Relaxed structures: R-3m MgCN2(01-12) on P4/nmm AgLaOS(001)

6 cells of MgCN2(01-12) on 6 of AgLaOS(001), with [4-1-3-1] along [100]; the film is strained by +5.0% and −4.7% in the plane and +0.5% along its normal. The learned potential PET-MAD placed the film on the substrate, for up to three pairs of terminations. DFT then relaxed up to 6 Å on each side of the interface, with the rest of the substrate held and the rest of the film rigid, and the same atoms of each slab alone.

The interface (24 Ag, 42 C, 24 La, 42 Mg, 84 N, 24 O and 24 S atoms), relaxed in r2SCAN+rVV10:
264
Lattice="8.1043 0 0 0 12.1564 0 0 0 50.4" pbc="T T F"
Ag 0.002 4.048 7.147
Ag 4.054 4.048 7.147
Ag 0.002 8.1 7.147
Ag 4.054 8.1 7.147
Ag 0.002 12.152 7.147
Ag 4.054 12.152 7.147
S 4.042 2.021 8.35
S 8.094 2.021 8.35
S 4.042 6.073 8.35
S 8.094 6.073 8.35
S 4.042 10.125 8.35
S 8.094 10.125 8.35
La 2.024 0 9.999
La 6.076 0 9.999
La 2.024 4.052 9.999
La 6.076 4.052 9.999
La 2.024 8.104 9.999
La 6.076 8.104 9.999
O 4.051 -0.001 11.19
O 8.103 -0.001 11.19
O 2.026 2.026 11.216
O 6.078 2.026 11.216
O 4.051 4.051 11.19
O 8.103 4.051 11.19
O 2.026 6.078 11.216
O 6.078 6.078 11.216
O 4.051 8.103 11.19
O 8.103 8.103 11.19
O 2.026 10.13 11.216
O 6.078 10.13 11.216
La 0 2.026 12.445
La 4.052 2.026 12.445
La 0 6.078 12.445
La 4.052 6.078 12.445
La 0 10.13 12.445
La 4.052 10.13 12.445
S 2.026 0 13.98
S 6.078 0 13.98
S 2.026 4.052 13.98
S 6.078 4.052 13.98
S 2.026 8.104 13.98
S 6.078 8.104 13.98
Ag 0 0 15.719
Ag 4.052 0 15.719
Ag 2.026 2.026 15.719
Ag 6.078 2.026 15.719
Ag 0 4.052 15.719
Ag 4.052 4.052 15.719
Ag 2.026 6.078 15.719
Ag 6.078 6.078 15.719
Ag 0 8.104 15.719
Ag 4.052 8.104 15.719
Ag 2.026 10.13 15.719
Ag 6.078 10.13 15.719
S 0 2.026 17.456
S 4.052 2.026 17.456
S 0 6.078 17.456
S 4.052 6.078 17.456
S 0 10.13 17.456
S 4.052 10.13 17.456
La 2.026 0 18.992
La 6.078 0 18.992
La 2.026 4.052 18.992
La 6.078 4.052 18.992
La 2.026 8.104 18.992
La 6.078 8.104 18.992
O 6.086 1.996 20.219
O 2.021 2.056 20.186
O 0.011 4.026 20.184
O 4.052 4.062 20.207
O 2.054 6.096 20.25
O 6.077 6.075 20.155
O 0.024 8.11 20.213
O 8.097 12.149 20.225
O 4.059 12.15 20.212
O 4.047 8.119 20.316
O 2.025 10.122 20.269
O 6.073 10.124 20.279
La 4.053 2.042 21.402
La 8.101 6.026 21.385
La 0.003 2.022 21.477
La 4.118 6.043 21.488
La 8.092 10.121 21.455
La 4.019 10.175 21.518
S 2.116 0.314 22.899
S 6.099 4.052 22.929
S 6.31 7.727 23.115
S 2.002 4.479 23.317
S 6.136 12.022 23.377
S 2.207 9.175 24.046
Ag 1.933 6.782 24.067
Ag 5.693 2.075 24.257
Ag 2.285 2.309 24.33
Ag 5.987 9.795 24.288
Ag 0.537 11.291 24.37
Ag 7.149 5.854 24.462
N 2.421 1.115 26.443
N 5.181 9.161 26.437
N 5.154 3.019 26.479
N 7.786 5.088 26.471
N 2.377 7.034 26.561
Mg 2.97 9.121 26.583
N 7.878 11.194 26.557
C 2.999 0.111 26.841
C 0.256 4.108 26.915
C 5.688 8.164 26.919
C 5.715 2.061 26.985
Mg 3.046 3.073 27.041
Mg 5.694 5.044 27.043
C 2.973 6.077 26.999
Mg 0.298 7.094 27.035
C 0.282 10.173 27.004
Mg 5.734 11.171 26.993
Mg 0.352 1.023 27.071
N 3.552 11.262 27.284
N 0.823 3.138 27.411
N 3.58 5.098 27.443
N 6.204 7.157 27.41
N 0.791 9.15 27.437
N 6.286 1.09 27.482
N 3.289 8.794 28.988
N 0.605 0.708 29.121
N 3.273 2.713 29.101
N 5.981 4.738 29.102
N 0.538 6.752 29.104
N 5.97 10.812 29.069
Mg 3.815 10.832 29.519
Mg 6.526 0.725 29.605
C 3.816 1.743 29.613
Mg 1.124 2.776 29.602
C 6.525 3.777 29.625
Mg 3.821 4.809 29.602
C 1.097 5.798 29.621
Mg 6.492 6.832 29.59
C 3.816 7.849 29.554
Mg 1.154 8.826 29.562
C 6.518 9.857 29.603
C 1.143 11.885 29.619
N 4.359 0.775 30.123
N 7.071 2.815 30.144
N 1.661 4.843 30.137
N 4.348 6.894 30.119
N 7.069 8.906 30.135
N 1.678 10.907 30.117
N 6.81 0.303 31.682
N 1.407 2.329 31.682
N 4.109 4.356 31.682
N 6.81 6.382 31.682
N 1.407 8.408 31.682
N 4.109 10.434 31.682
Mg 4.706 0.416 32.236
C 2.006 1.432 32.239
Mg 7.407 2.442 32.236
C 4.707 3.458 32.239
Mg 2.005 4.468 32.236
C 7.409 5.484 32.239
Mg 4.706 6.494 32.236
C 2.006 7.511 32.239
Mg 7.407 8.52 32.236
C 4.707 9.537 32.239
Mg 2.005 10.546 32.236
C 7.409 11.563 32.239
N 2.603 0.534 32.794
N 5.304 2.56 32.794
N 8.006 4.586 32.794
N 2.603 6.612 32.794
N 5.304 8.638 32.794
N 8.006 10.664 32.794
N 4.906 0.121 34.305
N 7.607 2.147 34.305
N 2.204 4.173 34.305
N 4.906 6.199 34.305
N 7.607 8.225 34.305
N 2.204 10.252 34.305
Mg 2.801 0.233 34.86
C 0.101 1.25 34.862
Mg 5.503 2.259 34.86
C 2.803 3.276 34.862
Mg 0.1 4.285 34.86
C 5.504 5.302 34.862
Mg 2.801 6.311 34.86
C 0.101 7.328 34.862
Mg 5.503 8.338 34.86
C 2.803 9.354 34.862
Mg 0.1 10.364 34.86
C 5.504 11.38 34.862
N 0.698 0.351 35.418
N 3.4 2.377 35.418
N 6.101 4.404 35.418
N 0.698 6.43 35.418
N 3.4 8.456 35.418
N 6.101 10.482 35.418
N 5.702 1.965 36.929
N 0.3 3.991 36.929
N 3.001 6.017 36.929
N 5.702 8.043 36.929
N 0.3 10.069 36.929
N 3.001 12.095 36.929
Mg 0.897 0.051 37.483
C 6.301 1.068 37.486
Mg 3.598 2.077 37.483
C 0.898 3.094 37.486
Mg 6.3 4.103 37.483
C 3.599 5.12 37.486
Mg 0.897 6.129 37.483
C 6.301 7.146 37.486
Mg 3.598 8.155 37.483
C 0.898 9.172 37.486
Mg 6.3 10.181 37.483
C 3.599 11.198 37.486
N 6.898 0.169 38.041
N 1.495 2.195 38.041
N 4.197 4.221 38.041
N 6.898 6.247 38.041
N 1.495 8.274 38.041
N 4.197 10.3 38.041
N 3.941 1.688 39.578
N 6.642 3.714 39.578
N 1.239 5.74 39.578
N 3.941 7.766 39.578
N 6.642 9.792 39.578
N 1.239 11.818 39.578
C 4.492 0.733 40.098
Mg 1.793 1.746 40.15
C 7.194 2.759 40.098
Mg 4.495 3.772 40.15
C 1.791 4.785 40.098
Mg 7.196 5.798 40.15
C 4.492 6.811 40.098
Mg 1.793 7.824 40.15
C 7.194 8.837 40.098
Mg 4.495 9.85 40.15
C 1.791 10.863 40.098
Mg 7.196 11.876 40.15
N 7.741 1.806 40.624
N 2.338 3.832 40.624
N 5.04 5.858 40.624
N 7.741 7.884 40.624
N 2.338 9.91 40.624
N 5.04 11.936 40.624
N 2.056 1.41 42.325
N 4.757 3.436 42.325
N 7.459 5.462 42.325
N 2.056 7.488 42.325
N 4.757 9.514 42.325
N 7.459 11.541 42.325
Mg 7.977 1.512 42.701
Mg 2.574 3.538 42.701
Mg 5.275 5.564 42.701
Mg 7.977 7.59 42.701
Mg 2.574 9.616 42.701
Mg 5.275 11.642 42.701
C 2.628 0.421 42.801
C 5.33 2.447 42.801
C 8.031 4.473 42.801
C 2.628 6.499 42.801
C 5.33 8.525 42.801
C 8.031 10.551 42.801
N 5.891 1.473 43.251
N 0.488 3.499 43.251
N 3.189 5.525 43.251
N 5.891 7.551 43.251
N 0.488 9.577 43.251
N 3.189 11.603 43.251

The strained slab of R-3m MgCN2(01-12) alone (42 C, 42 Mg and 84 N atoms), relaxed in r2SCAN+rVV10:
168
Lattice="8.1043 0 0 0 12.1564 0 0 0 30.24" pbc="T T F"
N 2.49 1.054 6.717
N 5.191 3.08 6.717
N 7.893 5.107 6.717
N 2.49 7.133 6.717
N 5.191 9.159 6.717
N 7.893 11.185 6.717
C 3.047 0.076 7.173
C 5.748 2.102 7.173
C 0.345 4.128 7.173
C 3.047 6.155 7.173
C 5.748 8.181 7.173
C 0.345 10.207 7.173
Mg 0.402 1.01 7.286
Mg 3.103 3.036 7.286
Mg 5.804 5.062 7.286
Mg 0.401 7.088 7.286
Mg 3.103 9.114 7.286
Mg 5.804 11.14 7.286
N 6.313 1.105 7.646
N 0.91 3.131 7.646
N 3.611 5.157 7.646
N 6.313 7.183 7.646
N 0.91 9.209 7.646
N 3.611 11.235 7.646
N 0.629 0.721 9.355
N 3.33 2.747 9.355
N 6.032 4.773 9.355
N 0.629 6.799 9.355
N 3.33 8.825 9.355
N 6.032 10.851 9.355
Mg 6.572 0.773 9.829
Mg 1.169 2.799 9.829
Mg 3.871 4.825 9.829
Mg 6.572 6.852 9.829
Mg 1.169 8.878 9.829
Mg 3.871 10.904 9.829
C 3.875 1.784 9.874
C 6.576 3.81 9.874
C 1.173 5.836 9.874
C 3.875 7.862 9.874
C 6.576 9.888 9.874
C 1.173 11.914 9.874
N 4.419 0.82 10.391
N 7.121 2.846 10.391
N 1.718 4.872 10.391
N 4.419 6.898 10.391
N 7.121 8.924 10.391
N 1.718 10.95 10.391
N 6.863 0.332 11.939
N 1.46 2.358 11.939
N 4.161 4.384 11.939
N 6.863 6.41 11.939
N 1.46 8.437 11.939
N 4.161 10.463 11.939
Mg 4.759 0.444 12.494
C 2.058 1.461 12.496
Mg 7.46 2.47 12.494
C 4.76 3.487 12.496
Mg 2.057 4.497 12.494
C 7.461 5.513 12.496
Mg 4.759 6.523 12.494
C 2.058 7.539 12.496
Mg 7.46 8.549 12.494
C 4.76 9.565 12.496
Mg 2.057 10.575 12.494
C 7.461 11.591 12.496
N 2.655 0.562 13.052
N 5.357 2.589 13.052
N 8.058 4.615 13.052
N 2.655 6.641 13.052
N 5.357 8.667 13.052
N 8.058 10.693 13.052
N 4.958 0.15 14.563
N 7.66 2.176 14.563
N 2.257 4.202 14.563
N 4.958 6.228 14.563
N 7.66 8.254 14.563
N 2.257 10.28 14.563
Mg 2.854 0.262 15.118
C 0.154 1.279 15.12
Mg 5.556 2.288 15.118
C 2.855 3.305 15.12
Mg 0.153 4.314 15.118
C 5.557 5.331 15.12
Mg 2.854 6.34 15.118
C 0.154 7.357 15.12
Mg 5.556 8.366 15.118
C 2.855 9.383 15.12
Mg 0.153 10.393 15.118
C 5.557 11.409 15.12
N 0.751 0.38 15.675
N 3.452 2.406 15.675
N 6.154 4.432 15.675
N 0.751 6.458 15.675
N 3.452 8.485 15.675
N 6.154 10.511 15.675
N 5.755 1.994 17.186
N 0.352 4.02 17.186
N 3.054 6.046 17.186
N 5.755 8.072 17.186
N 0.352 10.098 17.186
N 3.054 12.124 17.186
Mg 0.95 0.08 17.741
C 6.354 1.097 17.744
Mg 3.651 2.106 17.741
C 0.951 3.123 17.744
Mg 6.352 4.132 17.741
C 3.652 5.149 17.744
Mg 0.95 6.158 17.741
C 6.354 7.175 17.744
Mg 3.651 8.184 17.741
C 0.951 9.201 17.744
Mg 6.352 10.21 17.741
C 3.652 11.227 17.744
N 6.95 0.198 18.299
N 1.548 2.224 18.299
N 4.249 4.25 18.299
N 6.95 6.276 18.299
N 1.548 8.302 18.299
N 4.249 10.328 18.299
N 3.993 1.717 19.836
N 6.694 3.743 19.836
N 1.292 5.769 19.836
N 3.993 7.795 19.836
N 6.694 9.821 19.836
N 1.292 11.847 19.836
C 4.545 0.761 20.356
Mg 1.846 1.775 20.407
C 7.246 2.788 20.356
Mg 4.548 3.801 20.407
C 1.843 4.814 20.356
Mg 7.249 5.827 20.407
C 4.545 6.84 20.356
Mg 1.846 7.853 20.407
C 7.246 8.866 20.356
Mg 4.548 9.879 20.407
C 1.843 10.892 20.356
Mg 7.249 11.905 20.407
N 7.794 1.835 20.881
N 2.391 3.861 20.881
N 5.092 5.887 20.881
N 7.794 7.913 20.881
N 2.391 9.939 20.881
N 5.092 11.965 20.881
N 2.108 1.439 22.583
N 4.81 3.465 22.583
N 7.511 5.491 22.583
N 2.108 7.517 22.583
N 4.81 9.543 22.583
N 7.511 11.569 22.583
Mg 8.029 1.54 22.959
Mg 2.627 3.567 22.959
Mg 5.328 5.593 22.959
Mg 8.029 7.619 22.959
Mg 2.627 9.645 22.959
Mg 5.328 11.671 22.959
C 2.681 0.45 23.059
C 5.382 2.475 23.059
C 8.084 4.502 23.059
C 2.681 6.528 23.059
C 5.382 8.554 23.059
C 8.084 10.58 23.059
N 5.943 1.502 23.509
N 0.54 3.528 23.509
N 3.242 5.554 23.509
N 5.943 7.58 23.509
N 0.54 9.606 23.509
N 3.242 11.632 23.509
